Relaxed structures from a DFT study of the ligand transfer F* + Sn(acac)2 → acac* + SnF(acac), which hands acac to a top In atom (originally bonded to 3 O and 3 F) on fluorinated bixbyite In2O3(111), with 3.4 F per nm²

They can include metastable forms and reference structures, such as a clean host or a free molecule. Learned potentials proposed many of the starting structures, and made any amorphous part.

A slab (C10F12H14In48O70Sn), relaxed in r2SCAN+rVV10 with the first 43 atoms held:
155
Lattice="14.3236 0 0 -7.1618 12.4046 0 0 0 27.5" pbc="T T F"
F 4.151 0.143 6.001
F 12.12 3.526 6
F 5.206 8.733 6
F -0.077 6.39 6.285
F 1.662 9.144 6.285
F -1.592 9.274 6.285
O 3.451 6.006 6.653
O -3.689 6.41 6.653
O 0.23 12.391 6.653
O 8.844 3.03 6.839
O 5.36 3.228 6.839
O 7.274 6.145 6.839
O 10.521 0.148 6.889
O 2.026 3.216 6.889
O 8.93 9.039 6.889
In -1.907 5.341 7.19
In 3.485 8.084 7.189
In -1.586 11.382 7.19
In 3.672 1.929 7.34
In 7.034 1.99 7.258
In 10.812 2.217 7.339
In 9.079 5.097 7.258
In 5.366 5.315 7.258
In 6.993 8.256 7.339
In -0.003 8.269 7.433
In 1.715 5.209 7.535
In -3.512 8.311 7.535
In 1.789 11.287 7.535
In 0.351 2.24 7.654
In -5.401 10.977 7.653
In 5.042 11.591 7.654
O 1.878 0.639 7.798
O 12.827 1.309 7.797
O 6.772 10.455 7.797
O -0.246 4.362 8.107
O 3.502 10.012 8.106
O -3.265 10.432 8.107
O 5.278 0.785 8.201
O 11.001 4.179 8.202
O 5.2 7.438 8.201
O -1.668 7.31 8.318
O 1.661 7.307 8.317
O -0.001 10.191 8.318
O 7.306 2.251 9.325
O 5.466 4.955 9.333
O 8.727 5.243 9.344
O 10.557 1.841 9.525
O 3.492 2.345 9.528
O 7.448 8.212 9.56
O 1.945 4.871 9.7
O -3.92 8.289 9.727
O 1.964 11.645 9.701
O 0.29 2.026 9.821
O -5.56 11.143 9.836
O 5.267 11.646 9.836
In 2.067 0.878 10.137
In 12.538 1.356 10.139
In 5.423 1.288 10.206
In 10.496 4.07 10.207
In 5.589 7.059 10.215
In 6.893 10.183 10.173
In 0.004 4.134 10.302
In -3.586 10.333 10.319
In 3.565 10.337 10.294
In 8.758 1.204 10.449
In 7.174 4.145 10.371
In 3.834 4.22 10.455
In 1.787 6.915 10.464
In -2.058 7.402 10.474
In 0.263 10.492 10.465
In 8.891 7 10.553
O -0.294 6.237 10.763
O 1.88 9.024 10.78
O -1.61 9.549 10.788
O -1.933 3.404 10.931
O 5.174 9.046 10.912
O -3.259 12.373 10.934
O 6.881 0.049 11.126
O 3.774 6.429 11.119
O 10.822 5.951 11.153
O 8.894 3.296 11.348
O 5.608 3.043 11.376
O 7.007 6.026 11.435
O 1.669 1.021 12.251
O 12.662 0.957 12.272
O 7.2 10.446 12.342
O 9.127 0.828 12.458
O 0.264 3.926 12.498
O 3.332 4.082 12.452
O -3.881 10.213 12.535
O 3.598 10.661 12.494
O 8.989 7.5 12.594
O 1.494 6.949 12.801
O -1.823 7.616 12.769
O 0.371 10.213 12.838
In -0.341 6.016 12.951
In 2.081 9.068 12.959
In 5.304 9.408 13.046
In -1.773 9.677 12.981
In 0.029 0.012 13.112
In -1.693 3.049 13.094
In -3.659 12.366 13.101
In 7.327 0.001 13.317
In 3.517 6.043 13.307
In -3.646 6.322 13.339
In 10.853 0.175 13.423
In 1.902 2.928 13.427
In 8.979 2.907 13.418
In 5.238 3.146 13.448
In 7.296 6.214 13.562
In 8.817 9.33 13.581
O -1.99 5.037 13.765
O 9.023 4.976 13.802
O 3.746 8.125 13.751
O -1.776 11.621 13.756
O 7.061 2.097 13.88
O 5.447 5.19 13.929
O 3.668 1.852 14.015
O 10.912 2.23 14.017
O 6.715 8.23 14.013
F 0.034 1.894 14.31
F 5.504 11.522 14.259
F -5.461 11.659 14.303
F 2.186 4.75 14.647
F -3.834 8.027 14.657
F 1.985 11.932 14.67
H 6.857 4.233 15.92
O 7.827 6.634 15.923
H 8.602 4.037 16.061
Sn 7.49 8.853 16.068
H 3.62 6.592 16.327
H 12.682 0.531 16.525
H 2.445 7.925 16.534
C 7.706 4.365 16.594
H 3.224 10.181 16.644
H 10.966 0.042 16.7
O 5.688 7.968 16.723
C 4.518 8.489 16.719
C 4.256 9.859 16.673
C 5.242 10.844 16.827
C 7.869 5.815 16.912
C 3.394 7.511 16.869
O 6.498 10.617 16.857
C 4.827 12.269 17.036
H 7.571 3.759 17.486
H 3.301 7.247 17.927
H 12.042 0.093 18.104
O 8.186 8.565 18.059
C 8.087 6.189 18.239
C 8.271 7.484 18.731
H 8.142 5.386 18.959
C 8.589 7.681 20.182
H 9.515 8.252 20.267
H 7.802 8.288 20.637
H 8.685 6.742 20.722

A slab (C10F12H14In48O70Sn), relaxed in r2SCAN+rVV10 with the first 43 atoms held:
155
Lattice="14.3236 0 0 -7.1618 12.4046 0 0 0 27.5" pbc="T T F"
F 4.151 0.143 6.001
F 12.12 3.526 6
F 5.206 8.733 6
F -0.077 6.39 6.285
F 1.662 9.144 6.285
F -1.592 9.274 6.285
O 3.451 6.006 6.653
O -3.689 6.41 6.653
O 0.23 12.391 6.653
O 8.844 3.03 6.839
O 5.36 3.228 6.839
O 7.274 6.145 6.839
O 10.521 0.148 6.889
O 2.026 3.216 6.889
O 8.93 9.039 6.889
In -1.907 5.341 7.19
In 3.485 8.084 7.189
In -1.586 11.382 7.19
In 3.672 1.929 7.34
In 7.034 1.99 7.258
In 10.812 2.217 7.339
In 9.079 5.097 7.258
In 5.366 5.315 7.258
In 6.993 8.256 7.339
In -0.003 8.269 7.433
In 1.715 5.209 7.535
In -3.512 8.311 7.535
In 1.789 11.287 7.535
In 0.351 2.24 7.654
In -5.401 10.977 7.653
In 5.042 11.591 7.654
O 1.878 0.639 7.798
O 12.827 1.309 7.797
O 6.772 10.455 7.797
O -0.246 4.362 8.107
O 3.502 10.012 8.106
O -3.265 10.432 8.107
O 5.278 0.785 8.201
O 11.001 4.179 8.202
O 5.2 7.438 8.201
O -1.668 7.31 8.318
O 1.661 7.307 8.317
O -0.001 10.191 8.318
O 7.294 2.257 9.334
O 5.415 4.937 9.343
O 8.717 5.203 9.325
O 10.542 1.853 9.528
O 7.446 8.223 9.525
O 3.483 2.346 9.561
O 1.939 4.866 9.728
O -3.909 8.284 9.701
O 1.966 11.655 9.7
O 0.287 2.019 9.836
O -5.561 11.144 9.836
O 5.258 11.645 9.821
In 12.525 1.353 10.137
In 6.876 10.182 10.139
In 2.053 0.879 10.173
In 5.411 1.312 10.215
In 10.492 4.054 10.207
In 5.547 7.056 10.207
In 0.001 4.134 10.318
In -3.577 10.324 10.293
In 3.575 10.342 10.302
In 7.142 4.141 10.371
In 8.897 6.984 10.448
In 8.748 1.212 10.456
In 1.776 6.922 10.474
In -2.06 7.388 10.466
In 0.275 10.496 10.464
In 3.811 4.201 10.553
O -0.307 6.236 10.788
O 1.903 9.032 10.762
O -1.598 9.522 10.781
O -1.929 3.397 10.934
O 5.176 9.031 10.93
O -3.263 12.364 10.911
O 6.863 0.055 11.122
O 10.836 5.935 11.127
O 3.756 6.398 11.153
O 7.017 6.055 11.348
O 5.597 3.057 11.436
O 8.879 3.336 11.377
O 12.6 0.935 12.251
O 1.673 1.013 12.342
O 7.16 10.489 12.272
O 9.117 0.845 12.452
O 0.253 3.937 12.534
O 9.037 7.491 12.457
O -3.875 10.191 12.493
O 3.625 10.672 12.498
O 3.331 4.037 12.596
O 1.474 7.019 12.767
O -1.872 7.62 12.838
O 0.392 10.224 12.801
In 2.118 9.102 12.95
In -0.336 6.031 12.981
In -1.736 9.673 12.961
In -3.641 12.295 13.044
In 14.294 0.02 13.113
In -1.724 3.054 13.102
In 5.364 9.416 13.093
In 7.326 0.025 13.307
In 3.507 6.088 13.34
In 10.655 6.347 13.317
In 10.832 0.184 13.426
In 8.975 2.966 13.449
In 7.313 6.325 13.417
In 8.74 9.313 13.418
In 1.831 2.972 13.578
In 5.292 3.213 13.563
O -2.018 5.058 13.757
O 5.5 5.327 13.807
O 3.79 8.164 13.765
O -1.754 11.585 13.756
O 7.101 2.123 13.93
O 8.973 5.069 13.881
O 3.838 1.699 14.011
O 10.88 2.252 14.015
O 6.933 8.338 14.016
F -0.214 1.846 14.303
F -5.57 11.412 14.258
F 5.5 11.487 14.311
F 1.948 11.925 14.647
F 2.123 5.076 14.657
F -4.167 8.158 14.668
O 4.659 3.457 15.922
H 7.232 3.758 15.948
H 6.551 5.379 16.045
Sn 2.903 2.064 16.061
H -0.393 12.196 16.336
H 7.475 10.749 16.524
C 6.696 4.449 16.602
H -0.978 10.529 16.615
O 4.557 0.938 16.734
H 8.745 9.495 16.691
H -3.314 10.106 16.695
C -3.544 11.163 16.709
C -2.483 12.067 16.75
O 1.847 0.333 16.844
C -4.89 11.533 16.835
C 5.35 3.89 16.916
C -1.079 11.573 16.908
C -5.927 10.47 17.034
H 7.282 4.646 17.496
O 2.784 2.834 18.043
H -0.792 11.664 17.96
H 8.17 10.395 18.102
C 4.909 3.896 18.239
C 3.681 3.434 18.722
H 5.58 4.334 18.964
C 3.335 3.633 20.167
H 2.415 4.217 20.23
H 3.124 2.663 20.619
H 4.123 4.136 20.721

A slab (C10F12H14In48O70Sn), relaxed in r2SCAN+rVV10 with the first 43 atoms held:
155
Lattice="14.3236 0 0 -7.1618 12.4046 0 0 0 27.5" pbc="T T F"
F 4.151 0.143 6.001
F 12.12 3.526 6
F 5.206 8.733 6
F -0.077 6.39 6.285
F 1.662 9.144 6.285
F -1.592 9.274 6.285
O 3.451 6.006 6.653
O -3.689 6.41 6.653
O 0.23 12.391 6.653
O 8.844 3.03 6.839
O 5.36 3.228 6.839
O 7.274 6.145 6.839
O 10.521 0.148 6.889
O 2.026 3.216 6.889
O 8.93 9.039 6.889
In -1.907 5.341 7.19
In 3.485 8.084 7.189
In -1.586 11.382 7.19
In 3.672 1.929 7.34
In 7.034 1.99 7.258
In 10.812 2.217 7.339
In 9.079 5.097 7.258
In 5.366 5.315 7.258
In 6.993 8.256 7.339
In -0.003 8.269 7.433
In 1.715 5.209 7.535
In -3.512 8.311 7.535
In 1.789 11.287 7.535
In 0.351 2.24 7.654
In -5.401 10.977 7.653
In 5.042 11.591 7.654
O 1.878 0.639 7.798
O 12.827 1.309 7.797
O 6.772 10.455 7.797
O -0.246 4.362 8.107
O 3.502 10.012 8.106
O -3.265 10.432 8.107
O 5.278 0.785 8.201
O 11.001 4.179 8.202
O 5.2 7.438 8.201
O -1.668 7.31 8.318
O 1.661 7.307 8.317
O -0.001 10.191 8.318
O 7.315 2.25 9.324
O 5.46 4.939 9.323
O 8.721 5.218 9.329
O 10.556 1.851 9.529
O 3.48 2.333 9.531
O 7.445 8.224 9.54
O 1.928 4.873 9.703
O -3.913 8.292 9.707
O 1.979 11.636 9.712
O 0.296 2.023 9.832
O -5.566 11.137 9.842
O 5.253 11.646 9.842
In 12.54 1.358 10.142
In 2.059 0.867 10.152
In 5.422 1.283 10.205
In 10.495 4.06 10.205
In 5.563 7.059 10.204
In 6.875 10.19 10.161
In 0.003 4.143 10.307
In -3.582 10.333 10.309
In 3.569 10.329 10.347
In 8.761 1.204 10.443
In 7.162 4.136 10.365
In 3.821 4.21 10.443
In 1.788 6.934 10.481
In 8.897 6.989 10.466
In -2.061 7.401 10.467
In 0.292 10.476 10.486
O -0.295 6.255 10.784
O 1.912 9.022 10.842
O -1.606 9.537 10.779
O -1.927 3.411 10.921
O 5.188 9.035 10.928
O -3.26 12.371 10.934
O 6.883 0.051 11.115
O 10.844 5.938 11.128
O 3.761 6.383 11.091
O 5.603 3.036 11.375
O 8.887 3.339 11.374
O 6.996 6.036 11.383
O 1.667 0.961 12.299
O 12.662 0.99 12.273
O 7.137 10.485 12.339
O 9.149 0.858 12.436
O 3.324 4.036 12.445
O 0.253 3.928 12.514
O 9.035 7.485 12.467
O -3.891 10.219 12.521
O 3.658 10.648 12.597
O 1.48 6.953 12.844
O -1.873 7.636 12.824
O 0.378 10.236 12.792
In -0.357 6.03 12.961
In -1.755 9.704 12.953
In -1.71 3.074 13.085
In 2.095 9.065 13.109
In 5.379 9.334 13.087
In -3.658 12.346 13.101
In -0.003 0.026 13.17
In 7.341 0.017 13.294
In 3.503 5.983 13.287
In 10.65 6.351 13.316
In 10.857 0.213 13.429
In 1.894 2.907 13.445
In 8.963 2.958 13.444
In 5.247 3.135 13.454
In 7.283 6.261 13.464
In 8.75 9.295 13.459
O 3.854 8.001 13.624
O -2.02 5.063 13.763
O -1.773 11.629 13.764
O 7.067 2.106 13.876
O 8.974 5.05 13.884
O 5.479 5.191 13.876
O 3.671 1.828 14.023
O 10.893 2.282 14.022
O 6.954 8.277 14.043
F 0.095 1.907 14.353
F -5.556 11.416 14.351
F 5.528 11.848 14.457
F 1.915 12.042 14.65
F 2.204 4.711 14.658
F -4.121 8.144 14.659
H -0.472 8.338 15.02
O 2.054 9.141 15.424
H -0.457 10.034 15.545
C -0.28 9.004 15.87
Sn 4.348 9.733 16.059
C 1.153 8.865 16.29
H 10.056 1.824 16.545
H -0.98 8.751 16.663
H -6.242 12.027 16.879
O 3.228 11.249 17.033
C 10.867 0.013 17.274
H 8.858 0.731 17.269
C 12.222 0.304 17.442
C 9.866 1.124 17.366
O 5.924 10.497 17.352
C 6.085 11.756 17.511
H 12.49 1.342 17.588
C 1.43 8.409 17.58
O 3.825 8.43 17.624
C -6.834 12.195 17.784
H 0.394 0.84 18.062
C 2.688 8.138 18.131
H 0.578 8.16 18.195
H 9.978 1.679 18.299
H -6.402 11.569 18.566
H 3.372 6.522 19.312
C 2.772 7.424 19.445
H 1.795 7.158 19.841
H 3.302 8.055 20.16

A slab (C5F11H7In48O68), relaxed in r2SCAN+rVV10 with the first 43 atoms held:
139
Lattice="14.3236 0 0 -7.1618 12.4046 0 0 0 27.5" pbc="T T F"
F 4.151 0.143 6.001
F 12.12 3.526 6
F 5.206 8.733 6
F -0.077 6.39 6.285
F 1.662 9.144 6.285
F -1.592 9.274 6.285
O 3.451 6.006 6.653
O -3.689 6.41 6.653
O 0.23 12.391 6.653
O 8.844 3.03 6.839
O 5.36 3.228 6.839
O 7.274 6.145 6.839
O 10.521 0.148 6.889
O 2.026 3.216 6.889
O 8.93 9.039 6.889
In -1.907 5.341 7.19
In 3.485 8.084 7.189
In -1.586 11.382 7.19
In 3.672 1.929 7.34
In 7.034 1.99 7.258
In 10.812 2.217 7.339
In 9.079 5.097 7.258
In 5.366 5.315 7.258
In 6.993 8.256 7.339
In -0.003 8.269 7.433
In 1.715 5.209 7.535
In -3.512 8.311 7.535
In 1.789 11.287 7.535
In 0.351 2.24 7.654
In -5.401 10.977 7.653
In 5.042 11.591 7.654
O 1.878 0.639 7.798
O 12.827 1.309 7.797
O 6.772 10.455 7.797
O -0.246 4.362 8.107
O 3.502 10.012 8.106
O -3.265 10.432 8.107
O 5.278 0.785 8.201
O 11.001 4.179 8.202
O 5.2 7.438 8.201
O -1.668 7.31 8.318
O 1.661 7.307 8.317
O -0.001 10.191 8.318
O 7.31 2.259 9.322
O 5.48 4.965 9.338
O 8.738 5.248 9.346
O 10.551 1.832 9.521
O 3.482 2.364 9.529
O 7.465 8.219 9.566
O 1.945 4.881 9.702
O -3.914 8.275 9.72
O 1.955 11.633 9.708
O 0.297 2.014 9.832
O -5.568 11.149 9.82
O 5.254 11.645 9.83
In 2.061 0.874 10.139
In 12.535 1.349 10.133
In 6.878 10.19 10.144
In 5.44 1.323 10.193
In 10.494 4.054 10.207
In 5.592 7.072 10.211
In 0.005 4.138 10.3
In -3.576 10.342 10.279
In 3.561 10.331 10.306
In 8.753 1.194 10.448
In 7.191 4.159 10.376
In 3.84 4.235 10.457
In 1.785 6.92 10.469
In -2.077 7.386 10.505
In 0.245 10.475 10.481
In 8.923 7.001 10.575
O -0.299 6.246 10.783
O 1.878 9.021 10.791
O -1.628 9.526 10.816
O 3.918 0.007 10.874
O -1.925 3.386 10.912
O 5.178 9.044 10.926
O 6.861 0.04 11.117
O 3.777 6.432 11.123
O 10.824 5.912 11.182
O 5.622 3.07 11.379
O 8.893 3.28 11.35
O 7.043 6.076 11.414
O 1.666 0.923 12.319
O 12.637 0.943 12.278
O 7.146 10.503 12.293
O -3.965 10.31 12.398
O 9.096 0.808 12.455
O 0.293 3.904 12.463
O 3.357 4.083 12.461
O 3.605 10.648 12.504
O 9.136 7.51 12.638
O 1.498 6.953 12.816
O -1.881 7.594 12.843
O 0.334 10.18 12.842
In -0.338 6.012 12.965
In 2.081 9.079 12.976
In -1.865 9.651 13.021
In -3.597 12.393 13.007
In -1.697 3.017 13.073
In 5.335 9.388 13.086
In 14.281 0.014 13.165
In 3.508 6.052 13.318
In 0.146 12.37 13.308
In 10.81 0.162 13.437
In 1.911 2.927 13.409
In 8.925 2.883 13.436
In 10.669 6.176 13.432
In 8.709 9.38 13.415
In 5.255 3.18 13.459
In 7.299 6.288 13.512
O -1.935 4.963 13.749
O 8.876 4.937 13.791
O 3.768 8.132 13.761
O -1.799 11.603 13.755
O 7.017 2.056 13.873
O 5.462 5.249 13.891
O 3.672 1.845 13.995
O 10.878 2.224 13.986
O 6.906 8.324 13.995
F 0.026 1.921 14.315
F 5.424 11.507 14.336
F 2.172 4.733 14.633
O -5.887 11.363 14.62
F 1.937 11.883 14.644
O -3.862 9.542 14.821
F -3.882 6.914 15.287
C -5.833 11.351 15.942
C -3.892 9.807 16.058
H 0.496 0.861 16.337
H 6.507 11.943 16.38
H -1.831 9.565 16.453
C -4.914 10.596 16.64
C -6.798 12.229 16.656
H -2.852 8.172 16.814
C -2.786 9.262 16.891
H -4.92 10.692 17.716
H -6.679 12.162 17.734
H -2.829 9.59 17.926
